Relaxed structures: Fe2CoGe

In Fe2CoGe, one Co atom in 8 was replaced by Al or Rh. All runs used one cell of 32 atoms, in which the atoms and the lattice relaxed.

Al substituting for Co in Fe2CoGe (F-43m), 1 in 8, spin-polarized, relaxed in PBEsol (Quantum ESPRESSO):
{"group": "F-43m", "cell": {"a": 11.31}, "sites": [["Al", "4d", 0.25, 0.25, 0.75], ["Co", "4c", 0.25, 0.25, 0.25], ["Co", "24f", 0, 0, 0.2507], ["Fe", "4a", 0, 0, 0], ["Fe", "4b", 0, 0, 0.5], ["Fe", "16e", 0.1238, 0.1238, 0.6238], ["Fe", "16e", 0.1258, 0.1258, 0.1258], ["Fe", "24g", 0.0035, 0.25, 0.75], ["Ge", "16e", 0.12, 0.12, 0.88], ["Ge", "16e", 0.1252, 0.1252, 0.3748]]}

Rh substituting for Co in Fe2CoGe (F-43m), 1 in 8, spin-polarized, relaxed in PBEsol (Quantum ESPRESSO):
{"group": "F-43m", "cell": {"a": 11.307}, "sites": [["Co", "4c", 0.25, 0.25, 0.25], ["Co", "24f", 0, 0, 0.2503], ["Fe", "4a", 0, 0, 0], ["Fe", "4b", 0, 0, 0.5], ["Fe", "16e", 0.1217, 0.1217, 0.6217], ["Fe", "16e", 0.1252, 0.1252, 0.1252], ["Fe", "24g", 0.0003, 0.25, 0.25], ["Ge", "16e", 0.1225, 0.1225, 0.8775], ["Ge", "16e", 0.1257, 0.1257, 0.3743], ["Rh", "4d", 0.25, 0.25, 0.75]]}
